Relaxed crystal structures

CoGeNS2 (P4/mmm), relaxed in r2SCAN+rVV10:
{"group": "P4/mmm", "cell": {"a": 4.49, "c": 10.261}, "sites": [["Co", "2g", 0, 0, 0.2364], ["Ge", "2h", 0.5, 0.5, 0.3791], ["N", "2g", 0, 0, 0.0546], ["S", "4i", 0, 0.5, 0.2927]]}

CoGeNS2 (P63/mmc), relaxed in r2SCAN+rVV10:
{"group": "P6_3/mmc", "cell": {"a": 3.278, "c": 14.692}, "sites": [["Co", "2a", 0, 0, 0], ["Ge", "2c", "1/3", "2/3", 0.25], ["N", "2b", 0, 0, 0.25], ["S", "4f", "1/3", "2/3", 0.0788]]}

CoGeNS2 (Pmn21), relaxed in r2SCAN+rVV10:
{"group": "Pmn2_1", "cell": {"a": 3.219, "b": 10.409, "c": 4.423}, "sites": [["Co", "2a", 0, 0.0976, 0], ["S", "2a", 0, 0.0489, 0.4998], ["S", "2a", 0, 0.7566, 0.4358], ["Ge", "2a", 0, 0.5773, 0.7127], ["N", "2a", 0, 0.4463, 0.4194]]}

CoGeNS2 (P1), relaxed in r2SCAN+rVV10:
{"group": "P1", "cell": {"a": 3.675, "b": 3.935, "c": 13.87, "alpha": 85.77, "beta": 88.09, "gamma": 89.24}, "sites": [["Co", "1a", 0, 0, 0], ["Co", "1a", 0.499, 0.5049, 0.9802], ["Ge", "1a", 0.4181, 0.2636, 0.4746], ["Ge", "1a", 0.9398, 0.8086, 0.2874], ["N", "1a", 0.0376, 0.5753, 0.7289], ["N", "1a", 0.9279, 0.3912, 0.6824], ["S", "1a", 0.4429, 0.395, 0.3033], ["S", "1a", 0.5112, 0.0255, 0.9015], ["S", "1a", 0.9238, 0.857, 0.4598], ["S", "1a", 0.9874, 0.4787, 0.0791]]}

CoGeNS2 (C2/m), relaxed in r2SCAN+rVV10:
{"group": "C2/m", "cell": {"a": 13.583, "b": 3.198, "c": 6.627, "beta": 102.84}, "sites": [["Co", "4i", 0.3443, 0, 0.1789], ["S", "4i", 0.8289, 0, 0.9353], ["S", "4i", 0.8281, 0, 0.3995], ["N", "4i", 0.4912, 0, 0.2427], ["Ge", "4i", 0.0575, 0, 0.2904]]}

CoGeNS2 (Pca21), relaxed in r2SCAN+rVV10:
{"group": "Pca2_1", "cell": {"a": 5.521, "b": 22.125, "c": 5.507}, "sites": [["Co", "4a", 0.5049, 0.0602, -0.027], ["S", "4a", 0.3817, 0.036, 0.3582], ["S", "4a", 0.6184, 0.0929, 0.5916], ["Co", "4a", -0.0202, 0.1853, 0], ["Ge", "4a", 0.3716, 0.1591, 0.1178], ["S", "4a", 0.6161, 0.2149, 0.87], ["S", "4a", 0.4212, 0.2821, 0.3994], ["Ge", "4a", 0.4782, 0.3136, -0.0164], ["N", "4a", 0.0729, 0.4364, 0.0434], ["N", "4a", 0.9262, 0.4492, 0.9203]]}

CoGeNS2 (P21), relaxed in r2SCAN+rVV10:
{"group": "P2_1", "cell": {"a": 5.5, "b": 5.502, "c": 22.238, "beta": 90.62}, "sites": [["Co", "2a", 0.4917, -0.0217, 0.0635], ["Co", "2a", -0.018, 0.4944, 0.0619], ["Ge", "2a", 0.3753, 0.3647, 0.0325], ["S", "2a", 0.1266, 0.8734, 0.0328], ["S", "2a", 0.6012, 0.6131, 0.094], ["S", "2a", 0.8574, 0.1065, 0.0884], ["Co", "2a", 0.9699, 0, 0.1834], ["Co", "2a", 0.4901, 0.5096, 0.1873], ["Ge", "2a", 0.3608, 0.1243, 0.1559], ["S", "2a", 0.1061, 0.6167, 0.1569], ["S", "2a", 0.5982, 0.8826, 0.2164], ["S", "2a", 0.868, 0.3774, 0.2082], ["S", "2a", 0.4115, 0.408, 0.2846], ["S", "2a", 0.0674, 0.9112, 0.282], ["Ge", "2a", 0.4695, 0.9902, 0.3148], ["Ge", "2a", 0.009, 0.4949, 0.3114], ["N", "2a", 0.0655, 0.0614, 0.4354], ["N", "2a", 0.9253, 0.9317, 0.4488], ["N", "2a", 0.4174, 0.5509, 0.4364], ["N", "2a", 0.5716, 0.4389, 0.4509]]}

CoGeNS2 (Pc), relaxed in r2SCAN+rVV10:
{"group": "Pc", "cell": {"a": 44.147, "b": 5.514, "c": 5.509, "beta": 86.91}, "sites": [["Co", "2a", 0.0301, 0.2549, 0.973], ["S", "2a", 0.018, 0.1313, 0.3635], ["S", "2a", 0.0467, 0.3658, 0.5836], ["Co", "2a", 0.0937, 0.7368, -0.0292], ["Ge", "2a", 0.0794, 0.1274, 0.0915], ["S", "2a", 0.1077, 0.3707, 0.8387], ["Co", "2a", 0.1539, 0.2536, 0.9525], ["S", "2a", 0.1401, 0.136, 0.3428], ["S", "2a", 0.1704, 0.3709, 0.5644], ["Co", "2a", 0.2165, 0.7298, -0.0472], ["Ge", "2a", 0.203, 0.1212, 0.0765], ["S", "2a", 0.2312, 0.3654, 0.8163], ["S", "2a", 0.2653, 0.1732, 0.3334], ["Ge", "2a", 0.2806, 0.2276, 0.9102], ["Co", "2a", 0.9698, 0.2454, 0.5002], ["S", "2a", 0.982, 0.3688, 0.8797], ["S", "2a", 0.9533, 0.134, 0.125], ["Co", "2a", 0.9063, 0.7636, 0.5537], ["Ge", "2a", 0.9205, 0.3727, 0.6619], ["S", "2a", 0.8922, 0.1294, 0.4335], ["Co", "2a", 0.8461, 0.2463, 0.5876], ["S", "2a", 0.8598, 0.3639, 0.9657], ["S", "2a", 0.8295, 0.1286, 0.214], ["Co", "2a", 0.7836, 0.7705, 0.6421], ["Ge", "2a", 0.7969, 0.3785, 0.754], ["S", "2a", 0.7686, 0.1349, 0.5186], ["S", "2a", 0.7349, 0.3282, 1.0621], ["Ge", "2a", 0.7191, 0.2722, 0.6533], ["Ge", "2a", 0.3482, 0.2316, 0.644], ["S", "2a", 0.3538, 0.2077, 1.0825], ["S", "2a", 0.4019, 0.2944, 0.5613], ["Ge", "2a", 0.4073, 0.2718, 0.1186], ["N", "2a", 0.4819, 0.8419, 0.1731], ["N", "2a", 0.4754, 0.6575, 1.2268], ["N", "2a", 0.5399, 0.765, 0.7863], ["N", "2a", 0.535, 0.726, 0.5978], ["N", "2a", 0.5951, 0.8353, 0.2345], ["N", "2a", 0.5971, 0.6594, 1.1433], ["N", "2a", 0.6561, 0.6803, 0.7421], ["N", "2a", 0.652, 0.8185, 0.6053]]}

CoGeNS2 (Pmm2), relaxed in r2SCAN+rVV10:
{"group": "Pmm2", "cell": {"a": 6.339, "b": 20.548, "c": 9.379}, "sites": [["Co", "1a", 0, 0, 0], ["Co", "1c", 0.5, 0, 0.2358], ["Co", "2e", 0.2503, 0, 0.6169], ["Co", "2g", 0, 0.0834, 0.3685], ["Co", "2g", 0, 0.1633, 0.7435], ["Co", "2h", 0.5, 0.0829, 0.8662], ["Co", "2h", 0.5, 0.1661, 0.491], ["Co", "4i", 0.2494, 0.167, 0.1184], ["Ge", "2g", 0, 0.3328, 0.2249], ["Ge", "2g", 0, 0.3382, 0.7249], ["Ge", "2h", 0.5, 0.3336, 0.2262], ["Ge", "2h", 0.5, 0.3379, 0.725], ["Ge", "4i", 0.2484, 0.4085, 0.4719], ["Ge", "4i", 0.2502, 0.4088, 0.9794], ["N", "2g", 0, 0.3964, 0.0801], ["N", "2g", 0, 0.4, 0.5749], ["N", "2h", 0.5, 0.3955, 0.5708], ["N", "2h", 0.5, 0.397, 0.081], ["N", "4i", 0.2491, 0.3462, 0.3257], ["N", "4i", 0.2502, 0.3518, 0.8248], ["S", "2e", 0.2282, 0, 0.3791], ["S", "2e", 0.2711, 0, 0.8563], ["S", "2f", 0.2497, 0.5, 0.8547], ["S", "2f", 0.2515, 0.5, 0.3448], ["S", "2g", 0, 0.0759, 0.6061], ["S", "2g", 0, 0.0906, 0.133], ["S", "2g", 0, 0.2429, 0.0877], ["S", "2g", 0, 0.2478, 0.6032], ["S", "2h", 0.5, 0.0763, 0.6269], ["S", "2h", 0.5, 0.0911, 0.1065], ["S", "2h", 0.5, 0.2332, 0.6678], ["S", "2h", 0.5, 0.2437, 0.0917], ["S", "4i", 0.2324, 0.1647, 0.3548], ["S", "4i", 0.2595, 0.1569, 0.8824]]}

CoGeNS2 (Pnma), relaxed in r2SCAN+rVV10:
{"group": "Pnma", "cell": {"a": 20.814, "b": 3.218, "c": 4.424}, "sites": [["Co", "4c", 0.0488, 0.25, 0.2488], ["S", "4c", 0.0245, 0.25, 0.7474], ["S", "4c", 0.8783, 0.25, 0.8175], ["Ge", "4c", 0.7886, 0.25, 0.5408], ["N", "4c", 0.2232, 0.25, 0.6658]]}

CoGeNS2 (P-3m1), relaxed in r2SCAN+rVV10:
{"group": "P-3m1", "cell": {"a": 3.357, "c": 14.273}, "sites": [["Co", "2c", 0, 0, 0.1816], ["S", "2d", "1/3", "2/3", 0.2555], ["S", "2d", "1/3", "2/3", 0.902], ["Ge", "2d", "1/3", "2/3", 0.4146], ["N", "2d", "1/3", "2/3", 0.5615]]}

CoGeNS2 (P-3), relaxed in r2SCAN+rVV10:
{"group": "P-3", "cell": {"a": 5.708, "c": 14.321}, "sites": [["Co", "2d", "1/3", "2/3", 0.9819], ["Co", "2d", "1/3", "2/3", 0.1844], ["Co", "2c", 0, 0, 0.1706], ["S", "6g", 0.3272, 0.971, 0.0863], ["S", "6g", 0.341, 0.3251, 0.2534], ["Ge", "6g", 0.33, 0.3322, 0.4108], ["N", "6g", 0.3362, 0.002, 0.4379]]}

CoGeNS2 (P21/c), relaxed in r2SCAN+rVV10:
{"group": "P2_1/c", "cell": {"a": 8.724, "b": 6.439, "c": 5.813, "beta": 114.44}, "sites": [["Co", "4e", 0.4939, 0.1252, 0.7416], ["S", "4e", 0.3541, 0.1171, -0.0033], ["S", "4e", 0.3536, 0.6293, -0.0167], ["Ge", "4e", 0.0701, 0.1261, 0.8783], ["N", "4e", 0.9869, 0.8468, 0.8476]]}

CoGeNS2 (C2/m), relaxed in r2SCAN+rVV10:
{"group": "C2/m", "cell": {"a": 15.897, "b": 3.455, "c": 12.46, "beta": 94.98}, "sites": [["Co", "4i", 0.1683, 0, 0.0396], ["Co", "4i", 0.189, 0, 0.7322], ["Ge", "4i", 0.1131, 0, 0.2069], ["Ge", "4i", 0.3907, 0, 0.2063], ["N", "4i", 0.0938, 0, 0.5226], ["N", "4i", 0.1293, 0, 0.6032], ["S", "4i", 0.2262, 0, 0.3296], ["S", "4i", 0.2501, 0, 0.8992], ["S", "4i", 0.4107, 0, 0.0291], ["S", "4i", 0.464, 0, 0.7189]]}
